Relaxed crystal structures

Cu2SiO3 (P63/m), relaxed in r2SCAN:
{"group": "P6_3/m", "cell": {"a": 7.104, "c": 10.696}, "sites": [["Cu", "12i", 0.4178, 0.1907, 0.0006], ["Si", "6h", 0.2506, 0.2371, 0.25], ["O", "12i", 0.3823, 0.3619, 0.1239], ["O", "6h", 0.0119, 0.2191, 0.25]]}

CuBO2 (Fddd), relaxed in r2SCAN:
{"group": "Fddd", "origin": 1, "cell": {"a": 13.842, "b": 9.541, "c": 28.698}, "sites": [["Cu", "32h", 0.1298, 0.0862, 0.0839], ["Cu", "32h", 0.9542, 0.1749, 0.0841], ["B", "32h", 0.0754, 0.2784, 0.023], ["B", "32h", 0.1806, 0.8901, 0.0255], ["O", "32h", 0.0736, 0.2601, 0.0704], ["O", "32h", 0.169, 0.9016, 0.0729], ["O", "32h", 0.1521, 0.2312, -0.0034], ["O", "16e", 0.2181, 0, 0], ["O", "16f", 0, 0.3419, 0]]}

CsCu2Al3O6 (P21/m), relaxed in r2SCAN:
{"group": "P2_1/m", "cell": {"a": 4.945, "b": 5.707, "c": 23.925, "beta": 95.52}, "sites": [["Al", "2a", 0, 0, 0], ["Al", "2e", 0.5002, 0.25, 0.0001], ["O", "4f", 0.3521, -0.0001, 0.0403], ["O", "2e", 0.8522, 0.25, 0.0405], ["O", "2e", 0.8521, 0.75, 0.0402], ["Cu", "4f", 0.3882, 0.0012, 0.1184], ["Cu", "2e", 0.8892, 0.25, 0.1189], ["Cu", "2e", 0.8883, 0.75, 0.1183], ["O", "4f", 0.4237, 0.0008, 0.1955], ["O", "2e", 0.925, 0.25, 0.1961], ["O", "2e", 0.9249, 0.75, 0.1953], ["Al", "4f", 0.7771, -0.0008, 0.2376], ["Al", "2e", 0.2784, 0.25, 0.2386], ["Al", "2e", 0.2756, 0.75, 0.2358], ["O", "4f", 0.13, -0.0013, 0.2781], ["O", "2e", 0.6276, 0.25, 0.2775], ["O", "2e", 0.6301, 0.75, 0.2764], ["Cs", "2e", 0.958, 0.25, 0.3697], ["Cs", "2e", 0.4134, 0.75, 0.3708]]}

CsLi2Al3O6 (P21/m), no spin, relaxed in r2SCAN:
{"group": "P2_1/m", "cell": {"a": 4.9, "b": 5.627, "c": 20.037, "beta": 92.65}, "sites": [["Al", "2a", 0, 0, 0], ["Al", "2e", 0.4995, 0.25, 0.0001], ["O", "4f", 0.3418, 0, 0.0505], ["O", "2e", 0.841, 0.25, 0.0505], ["O", "2e", 0.8429, 0.75, 0.0506], ["Li", "4f", 0.7444, 0.0004, 0.1201], ["Li", "2e", 1.2549, 0.25, 0.1226], ["Li", "2e", 1.2345, 0.75, 0.1176], ["O", "4f", 0.5143, 0.002, 0.1952], ["O", "2e", 1.0158, 0.25, 0.1965], ["O", "2e", 1.0156, 0.75, 0.1947], ["Al", "4f", 0.8616, -0.0006, 0.2467], ["Al", "2e", 0.3627, 0.25, 0.2484], ["Al", "2e", 0.36, 0.75, 0.2438], ["O", "4f", 0.2046, -0.0018, 0.2968], ["O", "2e", 0.7019, 0.25, 0.2965], ["O", "2e", 0.7052, 0.75, 0.2943], ["Cs", "2e", 1.0114, 0.25, 0.4012], ["Cs", "2e", 0.4665, 0.75, 0.4018]]}

RbCu2Al3O6 (R-3m), relaxed in r2SCAN:
{"group": "R-3m", "cell": {"a": 2.906, "c": 52.563}, "sites": [["Al", "3a", 0, 0, 0], ["Rb", "3b", 0, 0, 0.5], ["O", "6c", 0, 0, 0.3514], ["Cu", "6c", 0, 0, 0.3867], ["O", "6c", 0, 0, 0.4221], ["Al", "6c", 0, 0, 0.2267], ["O", "6c", 0, 0, 0.1255]]}

RbCu3Al4O8 (R-3m), relaxed in r2SCAN:
{"group": "R-3m", "cell": {"a": 2.892, "c": 69.491}, "sites": [["Cu", "3a", 0, 0, 0], ["Rb", "3b", 0, 0, 0.5], ["O", "6c", 0, 0, 0.0267], ["Al", "6c", 0, 0, 0.2929], ["O", "6c", 0, 0, 0.3875], ["Cu", "6c", 0, 0, 0.4142], ["O", "6c", 0, 0, 0.441], ["Al", "6c", 0, 0, 0.1212], ["O", "6c", 0, 0, 0.1978]]}

RbCu2Al3O6 (P21/m), no spin, relaxed in r2SCAN:
{"group": "P2_1/m", "cell": {"a": 4.938, "b": 5.698, "c": 23, "beta": 95.43}, "sites": [["Al", "2a", 0, 0, 0], ["Al", "2e", 0.5002, 0.25, 0.0001], ["O", "4f", 0.3518, -0.0001, 0.042], ["O", "2e", 0.852, 0.25, 0.0422], ["O", "2e", 0.8518, 0.75, 0.0419], ["Cu", "4f", 0.3875, 0.0013, 0.1232], ["Cu", "2e", 0.8883, 0.25, 0.1237], ["Cu", "2e", 0.8875, 0.75, 0.1231], ["O", "4f", 0.4222, 0.0008, 0.2029], ["O", "2e", 0.9234, 0.25, 0.2037], ["O", "2e", 0.9234, 0.75, 0.2028], ["Al", "4f", 0.7753, -0.001, 0.2477], ["Al", "2e", 0.2772, 0.25, 0.2484], ["Al", "2e", 0.2744, 0.75, 0.2454], ["O", "4f", 0.128, -0.0014, 0.2889], ["O", "2e", 0.6256, 0.25, 0.2885], ["O", "2e", 0.6274, 0.75, 0.2874], ["Rb", "2e", 0.9661, 0.25, 0.3784], ["Rb", "2e", 0.3881, 0.75, 0.3798]]}

RbCu2Ga3O6 (R-3m), relaxed in r2SCAN:
{"group": "R-3m", "cell": {"a": 3.019, "c": 53.07}, "sites": [["Ga", "3a", 0, 0, 0], ["Rb", "3b", 0, 0, 0.5], ["O", "6c", 0, 0, 0.352], ["Cu", "6c", 0, 0, 0.3868], ["O", "6c", 0, 0, 0.4216], ["Ga", "6c", 0, 0, 0.2265], ["O", "6c", 0, 0, 0.1265]]}

Rb4Cu8ScGa11O24 (P2/m), relaxed in r2SCAN:
{"group": "P2/m", "cell": {"a": 5.259, "b": 6.078, "c": 17.777, "beta": 95.67}, "sites": [["Sc", "1a", 0, 0, 0], ["Ga", "1b", 0, 0.5, 0], ["Ga", "2j", 0.5, 0.2541, 0], ["O", "2m", 0.3703, 0, 0.0575], ["O", "2n", 0.3492, 0.5, 0.0566], ["O", "4o", 0.8446, 0.2621, 0.0572], ["Cu", "2m", 0.3971, 0, 0.1613], ["Cu", "2n", 0.3868, 0.5, 0.1611], ["Cu", "4o", 0.8816, 0.2577, 0.1612], ["O", "2m", 0.422, 0, 0.2656], ["O", "2n", 0.4215, 0.5, 0.2656], ["O", "4o", 0.9214, 0.2503, 0.2657], ["Ga", "2m", 0.7735, 0, 0.3209], ["Ga", "2n", 0.7734, 0.5, 0.3211], ["Ga", "4o", 0.2733, 0.2501, 0.3208], ["O", "2m", 0.1262, 0, 0.3794], ["O", "2n", 0.1264, 0.5, 0.3796], ["O", "4o", 0.6262, 0.25, 0.3796], ["Rb", "1g", 0.5, 0, 0.5], ["Rb", "1h", 0.5, 0.5, 0.5], ["Rb", "2k", 0, 0.25, 0.5]]}

Cu2GeO3 (P63/m), relaxed in r2SCAN:
{"group": "P6_3/m", "cell": {"a": 7.228, "c": 10.956}, "sites": [["Cu", "12i", 0.4153, 0.1741, 0.0014], ["Ge", "6h", 0.2664, 0.2407, 0.25], ["O", "12i", 0.4047, 0.3657, 0.1154], ["O", "6h", 0.0236, 0.2422, 0.25]]}
